Relaxed structures from a DFT study of the fcc Cu(111) / 15 atomic planes of N-terminated rock-salt TiN(111) / fcc Cu(111) junction

They can include metastable forms and reference structures, such as a clean host or a free molecule. Learned potentials proposed many of the starting structures, and made any amorphous part.

The stack (Cu130N72Ti63), relaxed in r2SCAN under constraints:
265
Lattice="9.0703 0 0 -4.5351 7.8551 0 0 0 50" pbc="T T F"
Cu 0.073 0.074 6.5
Cu 6.702 0.678 6.5
Cu 4.26 1.282 6.5
Cu 1.818 1.887 6.5
Cu -0.624 2.491 6.5
Cu 6.004 3.095 6.5
Cu 3.562 3.699 6.5
Cu 1.12 4.304 6.5
Cu -1.322 4.908 6.5
Cu 5.306 5.512 6.5
Cu 2.864 6.116 6.5
Cu 0.422 6.721 6.5
Cu -2.02 7.325 6.5
Cu 5.306 0.275 8.572
Cu 2.864 0.88 8.572
Cu 0.422 1.484 8.572
Cu 7.05 2.088 8.572
Cu 4.608 2.692 8.572
Cu 2.166 3.297 8.572
Cu -0.276 3.901 8.572
Cu 6.353 4.505 8.572
Cu 3.911 5.109 8.572
Cu 1.469 5.713 8.572
Cu -0.973 6.318 8.572
Cu -3.415 6.922 8.572
Cu 3.213 7.526 8.572
Cu 1.465 0.476 10.641
Cu 8.093 1.073 10.642
Cu 5.641 1.678 10.629
Cu 3.198 2.293 10.637
Cu 0.762 2.891 10.641
Cu -1.677 3.481 10.638
Cu 4.954 4.098 10.634
Cu 2.513 4.712 10.628
Cu 0.07 5.305 10.627
Cu -2.366 5.905 10.628
Cu 4.266 6.519 10.637
Cu 1.813 7.121 10.628
Cu -0.633 7.724 10.627
Cu 0.084 0.08 12.735
Cu 6.674 0.687 12.703
Cu 4.212 1.287 12.699
Cu 1.791 1.897 12.734
Cu -0.633 2.464 12.737
Cu 5.979 3.074 12.709
Cu 3.553 3.721 12.706
Cu 1.134 4.312 12.699
Cu -1.316 4.868 12.697
Cu 5.322 5.499 12.707
Cu 2.881 6.144 12.699
Cu 0.412 6.719 12.692
Cu -2.031 7.299 12.701
Cu 5.222 0.306 14.711
Cu 2.785 0.801 14.742
Cu -0.18 3.873 14.737
Cu 1.516 5.762 14.708
Cu -0.979 6.238 14.708
Cu 3.171 7.625 14.743
Cu 7.009 2.134 14.804
Cu 4.55 2.7 14.766
Cu 2.225 3.305 14.789
Cu 6.364 4.449 14.756
Cu 3.932 5.15 14.762
Cu -3.452 6.859 14.795
Cu 0.421 1.479 14.907
N 1.886 0.628 16.5
N 7.941 0.646 16.503
N 0.395 3.246 16.513
N 3.424 3.242 16.477
N 6.431 3.263 16.477
N 4.906 5.861 16.48
N 4.923 0.642 16.577
N -1.136 5.869 16.582
N 1.902 5.861 16.582
Ti -1.138 2.382 17.491
Ti 1.905 2.389 17.486
Ti 4.915 2.381 17.524
Ti -2.637 4.989 17.516
Ti 0.384 5.001 17.473
Ti 3.414 4.999 17.519
Ti -4.147 7.604 17.48
Ti -1.122 7.614 17.474
Ti 1.892 7.612 17.473
N 0.385 1.504 18.803
N 3.402 1.508 18.811
N 6.439 1.512 18.811
N -1.127 4.118 18.812
N 1.899 4.114 18.81
N 4.92 4.124 18.808
N -2.65 6.746 18.81
N 0.385 6.743 18.824
N 3.414 6.747 18.811
Ti 1.897 0.636 20.014
Ti 4.924 0.636 20.021
Ti 7.945 0.631 20.014
Ti 0.382 3.251 20.016
Ti 3.411 3.252 20.029
Ti 6.428 3.254 20.029
Ti -1.132 5.87 20.02
Ti 1.897 5.863 20.02
Ti 4.92 5.865 20.026
N -1.126 2.376 21.223
N 1.895 2.377 21.223
N 4.92 2.375 21.228
N -2.637 4.999 21.228
N 0.384 4.998 21.224
N 3.406 4.998 21.227
N -4.15 7.616 21.222
N -1.127 7.614 21.223
N 1.896 7.614 21.223
Ti 0.385 1.505 22.435
Ti 3.407 1.504 22.43
Ti 6.433 1.506 22.431
Ti -1.125 4.122 22.429
Ti 1.897 4.12 22.43
Ti 4.92 4.122 22.427
Ti -2.641 6.742 22.432
Ti 0.385 6.742 22.43
Ti 3.407 6.744 22.432
N 1.897 0.633 23.653
N 4.92 0.633 23.652
N 7.943 0.633 23.653
N 0.385 3.253 23.654
N 3.408 3.252 23.655
N 6.432 3.253 23.655
N -1.127 5.87 23.652
N 1.896 5.869 23.652
N 4.919 5.869 23.653
Ti -1.127 2.376 24.862
Ti 1.895 2.377 24.862
Ti 4.92 2.377 24.865
Ti -2.638 5 24.867
Ti 0.385 4.999 24.864
Ti 3.409 5 24.866
Ti -4.15 7.616 24.864
Ti -1.128 7.617 24.864
Ti 1.897 7.615 24.864
N 0.385 1.508 26.075
N 3.408 1.508 26.076
N 6.431 1.507 26.076
N -1.127 4.124 26.074
N 1.896 4.125 26.074
N 4.92 4.124 26.075
N -2.638 6.744 26.075
N 0.384 6.744 26.076
N 3.408 6.744 26.076
Ti 1.898 0.633 27.297
Ti 4.92 0.635 27.299
Ti 7.945 0.634 27.296
Ti 0.384 3.255 27.301
Ti 3.408 3.256 27.299
Ti 6.429 3.255 27.299
Ti -1.128 5.87 27.298
Ti 1.897 5.873 27.298
Ti 4.919 5.871 27.294
N -1.129 2.378 28.501
N 1.898 2.378 28.501
N 4.92 2.378 28.504
N -2.64 5 28.505
N 0.385 5.002 28.501
N 3.41 5 28.505
N -4.151 7.615 28.506
N -1.127 7.618 28.505
N 1.896 7.617 28.505
Ti 0.385 1.511 29.703
Ti 3.408 1.513 29.708
Ti 6.437 1.507 29.709
Ti -1.124 4.122 29.7
Ti 1.893 4.124 29.699
Ti 4.922 4.125 29.712
Ti -2.64 6.746 29.714
Ti 0.38 6.74 29.707
Ti 3.408 6.74 29.714
N 1.891 0.629 30.918
N 4.92 0.633 30.905
N 7.955 0.63 30.919
N 0.384 3.252 30.92
N 3.405 3.262 30.918
N 6.432 3.259 30.917
N -1.135 5.864 30.918
N 1.902 5.868 30.917
N 4.92 5.872 30.926
Ti -1.128 2.387 32.213
Ti 1.891 2.377 32.209
Ti -2.628 4.994 32.238
Ti 0.39 4.995 32.205
Ti 3.4 4.986 32.24
Ti -4.154 7.627 32.249
Ti 4.92 2.375 32.256
Ti -1.123 7.619 32.256
Ti 1.892 7.617 32.254
N 3.402 1.515 33.148
N 6.441 1.507 33.145
N 0.399 1.515 33.249
N 4.909 4.129 33.215
N -2.637 6.729 33.228
N 0.381 6.734 33.152
N 3.418 6.748 33.226
N -1.126 4.113 33.251
N 1.881 4.133 33.252
Cu 4.893 5.91 34.821
Cu -0.305 0.529 34.936
Cu 3.09 4.08 34.938
Cu -1.697 5.252 34.923
Cu 6.291 1.145 35.02
Cu 3.797 1.622 35.02
Cu 1.381 2.236 34.965
Cu -1.052 2.937 34.973
Cu 5.492 3.512 34.991
Cu 0.763 4.685 34.963
Cu 2.528 6.583 34.988
Cu 0.09 7.077 35.018
Cu -2.393 7.617 34.984
Cu 7.345 0.084 37.028
Cu 4.901 0.664 37.037
Cu 2.433 1.24 37.029
Cu -0.007 1.886 37.022
Cu 6.63 2.515 37.031
Cu 4.18 3.071 37.029
Cu 1.762 3.663 37.022
Cu -0.665 4.311 37.019
Cu 5.947 4.919 36.991
Cu 3.524 5.487 36.994
Cu 1.102 6.097 37.03
Cu -1.361 6.696 37.025
Cu -3.84 7.304 36.994
Cu 3.501 0.261 39.1
Cu 1.048 0.863 39.091
Cu 7.681 1.478 39.1
Cu 5.245 2.077 39.101
Cu 2.801 2.671 39.1
Cu 0.361 3.285 39.094
Cu -2.079 3.901 39.09
Cu 4.552 4.491 39.087
Cu 2.116 5.089 39.092
Cu -0.327 5.704 39.099
Cu -2.779 6.309 39.086
Cu 3.849 6.906 39.087
Cu 1.413 7.513 39.101
Cu 8.731 0.459 41.156
Cu 6.289 1.063 41.156
Cu 3.847 1.668 41.156
Cu 1.405 2.272 41.156
Cu -1.037 2.876 41.156
Cu 5.591 3.48 41.156
Cu 3.149 4.085 41.156
Cu 0.707 4.689 41.156
Cu -1.735 5.293 41.156
Cu 4.893 5.897 41.156
Cu 2.451 6.502 41.156
Cu 0.009 7.106 41.156
Cu -2.433 7.71 41.156
Cu 7.335 0.056 43.228
Cu 4.893 0.661 43.228
Cu 2.451 1.265 43.228
Cu 0.009 1.869 43.228
Cu 6.638 2.473 43.228
Cu 4.196 3.078 43.228
Cu 1.754 3.682 43.228
Cu -0.688 4.286 43.228
Cu 5.94 4.89 43.228
Cu 3.498 5.494 43.228
Cu 1.056 6.099 43.228
Cu -1.386 6.703 43.228
Cu -3.828 7.307 43.228

The stack (Cu130N72Ti63), relaxed in r2SCAN under constraints:
265
Lattice="9.0703 0 0 -4.5351 7.8551 0 0 0 50" pbc="T T F"
Cu 0.073 0.074 6.5
Cu 6.702 0.678 6.5
Cu 4.26 1.282 6.5
Cu 1.818 1.887 6.5
Cu -0.624 2.491 6.5
Cu 6.004 3.095 6.5
Cu 3.562 3.699 6.5
Cu 1.12 4.304 6.5
Cu -1.322 4.908 6.5
Cu 5.306 5.512 6.5
Cu 2.864 6.116 6.5
Cu 0.422 6.721 6.5
Cu -2.02 7.325 6.5
Cu 5.306 0.275 8.572
Cu 2.864 0.88 8.572
Cu 0.422 1.484 8.572
Cu 7.05 2.088 8.572
Cu 4.608 2.692 8.572
Cu 2.166 3.297 8.572
Cu -0.276 3.901 8.572
Cu 6.353 4.505 8.572
Cu 3.911 5.109 8.572
Cu 1.469 5.713 8.572
Cu -0.973 6.318 8.572
Cu -3.415 6.922 8.572
Cu 3.213 7.526 8.572
Cu 1.463 0.477 10.639
Cu 8.092 1.074 10.643
Cu 5.642 1.676 10.631
Cu 3.198 2.292 10.636
Cu 0.761 2.893 10.64
Cu -1.677 3.481 10.639
Cu 4.955 4.094 10.635
Cu 2.514 4.711 10.63
Cu 0.069 5.307 10.626
Cu -2.368 5.905 10.627
Cu 4.265 6.517 10.637
Cu 1.814 7.121 10.63
Cu -0.635 7.724 10.627
Cu 0.078 0.076 12.729
Cu 6.677 0.684 12.71
Cu 4.211 1.288 12.698
Cu 1.788 1.899 12.729
Cu -0.633 2.466 12.739
Cu 5.985 3.063 12.715
Cu 3.556 3.717 12.707
Cu 1.133 4.317 12.698
Cu -1.316 4.872 12.695
Cu 5.318 5.49 12.704
Cu 2.881 6.14 12.705
Cu 0.409 6.726 12.692
Cu -2.038 7.302 12.698
Cu 5.22 0.325 14.716
Cu 2.784 0.811 14.738
Cu -0.175 3.875 14.733
Cu 6.372 4.438 14.741
Cu 1.501 5.778 14.71
Cu -0.987 6.252 14.705
Cu 7.033 2.122 14.832
Cu 4.555 2.705 14.773
Cu 2.22 3.312 14.779
Cu 3.92 5.139 14.777
Cu -3.461 6.841 14.776
Cu 3.168 7.614 14.761
Cu 0.434 1.459 14.883
N 1.875 0.765 16.502
N 7.925 0.782 16.48
N 0.381 3.381 16.537
N 3.409 3.375 16.47
N 6.416 3.385 16.485
N 4.887 5.988 16.486
N 4.907 0.777 16.565
N -1.148 6.003 16.591
N 1.889 5.993 16.577
Ti -1.15 2.517 17.493
Ti 1.889 2.524 17.497
Ti 4.898 2.511 17.532
Ti -2.651 5.119 17.502
Ti 0.371 5.134 17.472
Ti 3.399 5.126 17.526
Ti -4.162 7.738 17.465
Ti -1.14 7.749 17.48
Ti 1.875 7.743 17.473
N 0.369 1.633 18.803
N 3.389 1.64 18.811
N 6.426 1.641 18.81
N -1.143 4.249 18.815
N 1.885 4.248 18.815
N 4.906 4.256 18.809
N -2.666 6.878 18.808
N 0.372 6.877 18.823
N 3.399 6.881 18.808
Ti 1.883 0.768 20.015
Ti 4.909 0.769 20.023
Ti 7.93 0.761 20.012
Ti 0.37 3.383 20.018
Ti 3.398 3.381 20.033
Ti 6.41 3.386 20.027
Ti -1.146 6.003 20.018
Ti 1.882 5.996 20.021
Ti 4.907 5.999 20.024
N -1.14 2.509 21.223
N 1.879 2.51 21.225
N 4.907 2.508 21.23
N -2.65 5.13 21.227
N 0.369 5.13 21.224
N 3.392 5.131 21.227
N -4.165 7.748 21.222
N -1.141 7.745 21.224
N 1.883 7.746 21.224
Ti 0.372 1.634 22.435
Ti 3.393 1.636 22.428
Ti 6.419 1.637 22.433
Ti -1.139 4.255 22.432
Ti 1.883 4.254 22.431
Ti 4.905 4.256 22.427
Ti -2.657 6.874 22.43
Ti 0.372 6.873 22.43
Ti 3.394 6.875 22.432
N 1.884 0.765 23.654
N 4.905 0.765 23.653
N 7.929 0.765 23.653
N 0.37 3.384 23.652
N 3.395 3.382 23.655
N 6.417 3.384 23.654
N -1.141 6.003 23.652
N 1.881 6.001 23.653
N 4.906 6.001 23.654
Ti -1.14 2.511 24.865
Ti 1.878 2.513 24.863
Ti 4.909 2.51 24.867
Ti -2.651 5.128 24.866
Ti 0.37 5.129 24.867
Ti 3.393 5.132 24.864
Ti -1.14 7.746 24.863
Ti 1.885 7.748 24.863
Ti -4.166 7.75 24.863
N 0.372 1.638 26.076
N 3.393 1.64 26.073
N 6.417 1.639 26.075
N -1.141 4.258 26.075
N 1.884 4.258 26.076
N 4.905 4.258 26.075
N -2.653 6.876 26.074
N 0.371 6.877 26.075
N 3.395 6.875 26.077
Ti 1.884 0.768 27.301
Ti 4.906 0.768 27.299
Ti 7.926 0.769 27.296
Ti 0.369 3.384 27.295
Ti 3.395 3.387 27.3
Ti 6.42 3.388 27.295
Ti -1.14 6.003 27.298
Ti 1.882 6.005 27.298
Ti 4.908 6.002 27.299
N -1.14 2.513 28.507
N 1.88 2.516 28.501
N 4.909 2.514 28.504
N -2.652 5.129 28.505
N 0.372 5.13 28.506
N 3.393 5.133 28.504
N -4.168 7.75 28.503
N -1.139 7.748 28.499
N 1.886 7.748 28.504
Ti 0.376 1.641 29.71
Ti 3.39 1.637 29.695
Ti 6.421 1.638 29.713
Ti -1.146 4.259 29.717
Ti 1.883 4.255 29.709
Ti 4.906 4.257 29.709
Ti -2.648 6.877 29.699
Ti 0.371 6.885 29.702
Ti 3.399 6.875 29.711
N 1.882 0.769 30.919
N 4.908 0.772 30.915
N 7.928 0.777 30.921
N 0.36 3.377 30.923
N 3.396 3.38 30.912
N 6.425 3.385 30.926
N -1.142 5.998 30.917
N 1.878 6.006 30.905
N 4.917 6.004 30.914
Ti 1.896 2.513 32.226
Ti 4.897 2.506 32.213
Ti -2.663 5.144 32.247
Ti 0.372 5.136 32.244
Ti -1.144 7.749 32.187
Ti -4.159 7.753 32.219
Ti -1.138 2.508 32.273
Ti 3.394 5.132 32.256
Ti 1.881 7.739 32.255
N 1.88 4.254 33.144
N 3.404 6.878 33.14
N 0.375 1.627 33.244
N 6.395 1.643 33.237
N 4.909 4.257 33.177
N -2.629 6.89 33.241
N 0.36 6.884 33.178
N 3.396 1.635 33.251
N -1.14 4.256 33.251
Cu 4.874 1.684 34.895
Cu 0.042 2.817 34.925
Cu 6.672 3.526 34.869
Cu -1.41 7.702 34.943
Cu 0.669 0.502 34.968
Cu 7.234 1.085 34.968
Cu 2.521 2.256 34.984
Cu 4.277 4.162 35.004
Cu 1.806 4.633 35.019
Cu -0.659 5.225 34.969
Cu -3.11 5.989 34.976
Cu 3.456 6.557 35.023
Cu 0.982 7.057 35.008
Cu 8.369 0.09 37.026
Cu 5.926 0.65 37.019
Cu 3.522 1.253 37.013
Cu 1.078 1.891 37.019
Cu -1.381 2.489 36.999
Cu 5.269 3.071 36.992
Cu 2.839 3.682 37.034
Cu 0.367 4.275 37.022
Cu -2.099 4.893 37.006
Cu 4.548 5.526 37.034
Cu 2.093 6.095 37.036
Cu -0.367 6.682 37.025
Cu -2.793 7.338 37.027
Cu 4.544 0.255 39.096
Cu 2.107 0.873 39.094
Cu -0.336 1.482 39.091
Cu 6.293 2.073 39.086
Cu 3.859 2.675 39.091
Cu 1.413 3.289 39.099
Cu -1.04 3.89 39.088
Cu 5.589 4.49 39.09
Cu 3.152 5.099 39.102
Cu 0.703 5.698 39.099
Cu -1.745 6.304 39.094
Cu 4.889 6.918 39.1
Cu 2.451 7.514 39.099
Cu 0.704 0.461 41.156
Cu 7.332 1.065 41.156
Cu 4.89 1.669 41.156
Cu 2.448 2.274 41.156
Cu 0.006 2.878 41.156
Cu 6.635 3.482 41.156
Cu 4.193 4.086 41.156
Cu 1.751 4.691 41.156
Cu -0.691 5.295 41.156
Cu -3.133 5.899 41.156
Cu 3.495 6.503 41.156
Cu 1.053 7.107 41.156
Cu -1.389 7.712 41.156
Cu 8.379 0.058 43.228
Cu 5.937 0.662 43.228
Cu 3.495 1.267 43.228
Cu 1.053 1.871 43.228
Cu -1.389 2.475 43.228
Cu 5.239 3.079 43.228
Cu 2.797 3.683 43.228
Cu 0.355 4.288 43.228
Cu -2.087 4.892 43.228
Cu 4.541 5.496 43.228
Cu 2.099 6.1 43.228
Cu -0.343 6.705 43.228
Cu -2.785 7.309 43.228

The stack (Cu130N72Ti63), relaxed in r2SCAN under constraints:
265
Lattice="9.0703 0 0 -4.5351 7.8551 0 0 0 50" pbc="T T F"
Cu 5.233 0.201 6.5
Cu 2.791 0.806 6.5
Cu 0.349 1.41 6.5
Cu 6.977 2.014 6.5
Cu 4.535 2.618 6.5
Cu 2.093 3.223 6.5
Cu -0.349 3.827 6.5
Cu 6.279 4.431 6.5
Cu 3.837 5.035 6.5
Cu 1.395 5.64 6.5
Cu -1.047 6.244 6.5
Cu -3.489 6.848 6.5
Cu 3.14 7.452 6.5
Cu 1.395 0.403 8.572
Cu 8.024 1.007 8.572
Cu 5.582 1.611 8.572
Cu 3.14 2.216 8.572
Cu 0.698 2.82 8.572
Cu -1.744 3.424 8.572
Cu 4.884 4.028 8.572
Cu 2.442 4.632 8.572
Cu 0 5.237 8.572
Cu -2.442 5.841 8.572
Cu 4.186 6.445 8.572
Cu 1.744 7.049 8.572
Cu -0.698 7.654 8.572
Cu 6.625 0.605 10.635
Cu 4.183 1.214 10.627
Cu 1.74 1.806 10.627
Cu -0.695 2.41 10.631
Cu 5.936 3.024 10.639
Cu 3.481 3.624 10.627
Cu 1.038 4.228 10.63
Cu -1.399 4.833 10.643
Cu 5.228 5.429 10.641
Cu 2.776 6.038 10.63
Cu 0.336 6.652 10.636
Cu -2.102 7.246 10.639
Cu 4.529 7.84 10.636
Cu 5.229 0.227 12.704
Cu 2.804 0.807 12.698
Cu 0.351 1.369 12.698
Cu 6.997 2.019 12.715
Cu 4.546 2.647 12.695
Cu 2.079 3.213 12.692
Cu -0.358 3.807 12.709
Cu 6.289 4.441 12.74
Cu 3.803 5.045 12.699
Cu 1.35 5.647 12.705
Cu -1.067 6.252 12.729
Cu -3.5 6.821 12.73
Cu 3.11 7.443 12.706
Cu 1.475 0.375 14.737
Cu 5.612 1.669 14.741
Cu 3.185 2.242 14.705
Cu 0.679 2.726 14.716
Cu 4.838 4.136 14.733
Cu 2.352 4.633 14.71
Cu 8.02 0.963 14.773
Cu -1.784 3.4 14.835
Cu -0.071 5.16 14.762
Cu 4.127 6.492 14.777
Cu 1.696 7.049 14.779
Cu -0.624 7.661 14.776
Cu -2.446 5.873 14.888
N 6.497 2.221 16.486
N -1.074 4.829 16.477
N 4.982 4.85 16.54
N -2.571 7.453 16.5
N 0.473 7.451 16.485
N 3.474 7.477 16.47
N 0.439 2.218 16.563
N 3.476 2.216 16.591
N 1.966 4.851 16.577
Ti 8.013 1.343 17.532
Ti 1.961 1.35 17.479
Ti 4.993 1.357 17.501
Ti 0.459 3.964 17.471
Ti 3.47 3.967 17.473
Ti 6.496 3.959 17.495
Ti -1.054 6.594 17.464
Ti 1.962 6.593 17.526
Ti 4.97 6.586 17.497
N 0.452 0.472 18.812
N 3.477 0.464 18.807
N 6.497 0.479 18.809
N -1.068 3.102 18.811
N 1.959 3.095 18.823
N 4.992 3.097 18.816
N -2.568 5.716 18.803
N 0.442 5.715 18.807
N 3.479 5.722 18.815
Ti 0.445 2.225 20.022
Ti 3.475 2.218 20.018
Ti 6.497 2.216 20.028
Ti -1.058 4.845 20.012
Ti 1.965 4.845 20.02
Ti 4.986 4.841 20.019
Ti -2.575 7.458 20.014
Ti 0.452 7.463 20.023
Ti 3.473 7.464 20.033
N 1.964 1.351 21.224
N 4.983 1.352 21.227
N 8.011 1.352 21.23
N 0.452 3.969 21.224
N 3.473 3.967 21.224
N 6.498 3.97 21.223
N -1.062 6.586 21.222
N 1.962 6.584 21.227
N 4.988 6.585 21.224
Ti 0.453 0.475 22.429
Ti 3.476 0.474 22.429
Ti 6.497 0.476 22.427
Ti -1.063 3.096 22.433
Ti 1.963 3.096 22.43
Ti 4.985 3.097 22.431
Ti -2.572 5.715 22.435
Ti 0.449 5.713 22.431
Ti 3.476 5.715 22.431
N 0.451 2.224 23.652
N 3.474 2.223 23.652
N 6.497 2.223 23.654
N -1.06 4.842 23.653
N 1.963 4.842 23.652
N 4.986 4.842 23.653
N -2.572 7.462 23.654
N 0.451 7.461 23.655
N 3.474 7.462 23.655
Ti 1.961 1.353 24.863
Ti 4.987 1.354 24.865
Ti 8.011 1.354 24.868
Ti 0.45 3.971 24.866
Ti 3.475 3.97 24.865
Ti 6.499 3.971 24.864
Ti -1.063 6.585 24.862
Ti 1.963 6.586 24.864
Ti 4.987 6.586 24.863
N 0.451 0.478 26.075
N 3.475 0.479 26.073
N 6.498 0.479 26.075
N -1.061 3.097 26.076
N 1.963 3.098 26.076
N 4.986 3.098 26.076
N -2.573 5.717 26.076
N 0.452 5.718 26.076
N 3.474 5.717 26.077
Ti 0.449 2.225 27.296
Ti 3.474 2.226 27.3
Ti 6.499 2.227 27.296
Ti -1.059 4.842 27.295
Ti 1.963 4.843 27.298
Ti 4.988 4.844 27.298
Ti -2.573 7.464 27.3
Ti 0.452 7.464 27.3
Ti 3.472 7.465 27.299
N 1.96 1.355 28.501
N 4.988 1.355 28.502
N 8.01 1.354 28.507
N 0.45 3.971 28.507
N 3.475 3.974 28.505
N 6.498 3.971 28.507
N -1.061 6.586 28.5
N 1.966 6.587 28.504
N 4.983 6.588 28.504
Ti 0.456 0.479 29.709
Ti 3.473 0.479 29.692
Ti 6.498 0.479 29.708
Ti -1.063 3.098 29.721
Ti 1.962 3.095 29.707
Ti 4.985 3.094 29.71
Ti -2.571 5.717 29.707
Ti 0.451 5.724 29.706
Ti 3.476 5.718 29.713
N 0.442 2.223 30.924
N 3.475 2.221 30.914
N 6.503 2.23 30.926
N -1.059 4.835 30.922
N 1.957 4.839 30.909
N 4.997 4.842 30.914
N -2.572 7.464 30.917
N 0.449 7.464 30.915
N 3.473 7.472 30.917
Ti 4.98 1.34 32.201
Ti 1.975 1.353 32.205
Ti -1.066 6.595 32.19
Ti 4.986 6.596 32.244
Ti 8.007 1.342 32.259
Ti 0.458 3.976 32.253
Ti 3.479 3.969 32.252
Ti 6.488 3.979 32.263
Ti 1.958 6.582 32.251
N 3.477 5.716 33.128
N 0.454 0.484 33.223
N 6.473 0.483 33.204
N 1.966 3.083 33.174
N 4.989 3.091 33.194
N -2.552 5.733 33.208
N 0.442 5.719 33.19
N 3.472 0.476 33.279
N -1.058 3.094 33.28
Cu 4.871 0.753 34.922
Cu -0.006 1.937 34.876
Cu 6.65 2.629 34.886
Cu -0.648 4.347 34.92
Cu -1.394 6.824 34.931
Cu 7.226 0.162 34.987
Cu 2.498 1.349 34.953
Cu 4.283 3.221 35.007
Cu 1.819 3.7 35.003
Cu 5.981 5.095 34.99
Cu 3.487 5.616 35.028
Cu 1.019 6.123 35.009
Cu -3.885 7.469 35
Cu 3.506 0.356 37.014
Cu 1.064 1 37.007
Cu 7.688 1.576 36.995
Cu 5.274 2.157 37.002
Cu 2.839 2.772 37.031
Cu 0.361 3.376 37.003
Cu -2.087 3.988 37.004
Cu 4.56 4.608 37.035
Cu 2.1 5.177 37.035
Cu -0.371 5.782 37.011
Cu -2.793 6.438 37.028
Cu 3.83 7.026 37.034
Cu 1.385 7.588 37.026
Cu 8.731 0.573 39.089
Cu 6.292 1.162 39.088
Cu 3.856 1.769 39.091
Cu 1.408 2.385 39.092
Cu -1.04 2.982 39.083
Cu 5.593 3.581 39.09
Cu 3.153 4.19 39.101
Cu 0.699 4.792 39.092
Cu -1.746 5.399 39.092
Cu 4.889 6.009 39.101
Cu 2.448 6.603 39.101
Cu 0.003 7.204 39.093
Cu -2.435 7.825 39.091
Cu 7.329 0.158 41.155
Cu 4.887 0.762 41.155
Cu 2.445 1.366 41.155
Cu 0.003 1.97 41.155
Cu 6.631 2.575 41.155
Cu 4.189 3.179 41.155
Cu 1.747 3.783 41.155
Cu -0.695 4.387 41.155
Cu 5.933 4.992 41.155
Cu 3.491 5.596 41.155
Cu 1.05 6.2 41.155
Cu -1.392 6.804 41.155
Cu -3.834 7.409 41.155
Cu 3.491 0.359 43.227
Cu 1.05 0.963 43.227
Cu 7.678 1.568 43.227
Cu 5.236 2.172 43.227
Cu 2.794 2.776 43.227
Cu 0.352 3.38 43.227
Cu -2.09 3.985 43.227
Cu 4.538 4.589 43.227
Cu 2.096 5.193 43.227
Cu -0.346 5.797 43.227
Cu -2.788 6.402 43.227
Cu 3.84 7.006 43.227
Cu 1.398 7.61 43.227
